Relaxed structures: P213 FeSi(100) on P42/mnm SnO2(100)

3 cells of FeSi(100) on 4 of SnO2(100), with [011] along [001]; the film is strained by +3.0% and +1.8% in the plane and −1.5% along its normal. The learned potential PET-MAD placed the film on the substrate, for up to three pairs of terminations. DFT then relaxed up to 6 Å on each side of the interface, with the rest of the substrate held and the rest of the film rigid, and the same atoms of each slab alone.

The strained slab of P213 FeSi(100) alone (66 Fe and 66 Si atoms), relaxed in r2SCAN+rVV10:
132
Lattice="-6.4097 0 0 -3.2048 -9.5039 0 0 0 35.84" pbc="T T F"
Si -7.328 -7.753 6.748
Si -4.123 -4.584 6.748
Si -0.918 -1.417 6.748
Fe -5.171 -8.746 6.77
Fe -1.967 -5.578 6.77
Fe -5.171 -2.41 6.77
Si -3.65 -7.103 7.389
Si -6.855 -3.936 7.389
Si -3.65 -0.768 7.389
Fe -9.022 -9.365 7.579
Fe -5.817 -6.197 7.579
Fe -2.612 -3.029 7.579
Fe -8.18 -7.112 8.808
Fe -4.975 -3.944 8.808
Fe -1.77 -0.776 8.808
Si -5.851 -8.09 8.86
Si -2.646 -4.922 8.86
Si -5.85 -1.754 8.86
Si -3.216 -8.684 9.647
Si -6.42 -5.516 9.647
Si -3.216 -2.348 9.647
Fe -4.228 -6.371 9.746
Fe -7.433 -3.203 9.746
Fe -4.228 -0.035 9.746
Fe -5.096 -8.673 10.935
Fe -1.891 -5.505 10.935
Fe -5.096 -2.337 10.935
Si -7.432 -7.669 11.018
Si -4.227 -4.501 11.018
Si -1.022 -1.333 11.018
Si -3.659 -7.095 11.821
Si -6.864 -3.927 11.821
Si -3.659 -0.759 11.821
Fe -9.044 -9.409 11.909
Fe -5.839 -6.241 11.909
Fe -2.634 -3.073 11.909
Fe -8.183 -7.098 13.091
Fe -4.978 -3.93 13.091
Fe -1.773 -0.762 13.091
Si -5.845 -8.112 13.184
Si -2.64 -4.944 13.184
Si -5.845 -1.776 13.184
Si -3.21 -8.676 13.986
Si -6.415 -5.508 13.986
Si -3.21 -2.34 13.986
Fe -4.234 -6.362 14.077
Fe -7.439 -3.194 14.077
Fe -4.234 -0.026 14.077
Fe -5.094 -8.67 15.258
Fe -1.889 -5.502 15.258
Fe -5.094 -2.334 15.258
Si -7.432 -7.658 15.351
Si -4.228 -4.49 15.351
Si -1.023 -1.322 15.351
Fe -9.044 -9.409 16.242
Si -3.659 -7.095 16.153
Fe -5.839 -6.241 16.242
Si -6.864 -3.927 16.153
Fe -2.634 -3.073 16.242
Si -3.659 -0.759 16.153
Fe -8.183 -7.098 17.424
Fe -4.978 -3.93 17.424
Fe -1.773 -0.762 17.424
Si -5.845 -8.112 17.516
Si -2.64 -4.944 17.516
Si -5.845 -1.776 17.516
Si -3.21 -8.676 18.318
Si -6.415 -5.508 18.318
Si -3.21 -2.34 18.318
Fe -4.234 -6.362 18.409
Fe -7.439 -3.194 18.409
Fe -4.234 -0.026 18.409
Fe -5.094 -8.67 19.59
Fe -1.889 -5.502 19.59
Fe -5.094 -2.334 19.59
Si -7.432 -7.658 19.684
Si -4.228 -4.49 19.684
Si -1.023 -1.322 19.684
Si -3.659 -7.095 20.486
Si -6.864 -3.927 20.486
Si -3.659 -0.759 20.486
Fe -9.044 -9.409 20.574
Fe -5.839 -6.241 20.574
Fe -2.634 -3.073 20.574
Si -5.845 -8.112 21.849
Fe -8.183 -7.098 21.756
Si -2.64 -4.944 21.849
Fe -4.978 -3.93 21.756
Si -5.845 -1.776 21.849
Fe -1.773 -0.762 21.756
Si -3.21 -8.676 22.651
Fe -4.234 -6.362 22.742
Si -6.415 -5.508 22.651
Fe -7.439 -3.194 22.742
Si -3.21 -2.34 22.651
Fe -4.234 -0.026 22.742
Fe -5.094 -8.67 23.923
Fe -1.889 -5.502 23.923
Fe -5.094 -2.334 23.923
Si -7.432 -7.658 24.017
Si -4.228 -4.49 24.017
Si -1.023 -1.322 24.017
Si -3.655 -7.099 24.807
Si -6.86 -3.931 24.807
Si -3.655 -0.763 24.807
Fe -9.045 -9.404 24.9
Fe -5.84 -6.236 24.9
Fe -2.635 -3.068 24.9
Fe -8.181 -7.096 26.071
Fe -4.976 -3.928 26.071
Fe -1.772 -0.76 26.071
Si -5.834 -8.105 26.168
Si -2.629 -4.937 26.168
Si -5.834 -1.769 26.168
Si -3.222 -8.676 26.977
Fe -4.206 -6.365 27.014
Si -6.427 -5.508 26.977
Fe -7.411 -3.197 27.014
Si -3.222 -2.34 26.977
Fe -4.206 -0.029 27.014
Fe -5.151 -8.684 28.236
Fe -1.946 -5.516 28.236
Fe -5.151 -2.348 28.236
Si -7.422 -7.664 28.444
Si -4.217 -4.496 28.444
Si -1.012 -1.328 28.444
Fe -8.958 -9.328 29.038
Fe -5.754 -6.16 29.038
Fe -2.549 -2.992 29.038
Si -3.558 -7.181 29.063
Si -6.763 -4.013 29.063
Si -3.558 -0.845 29.063
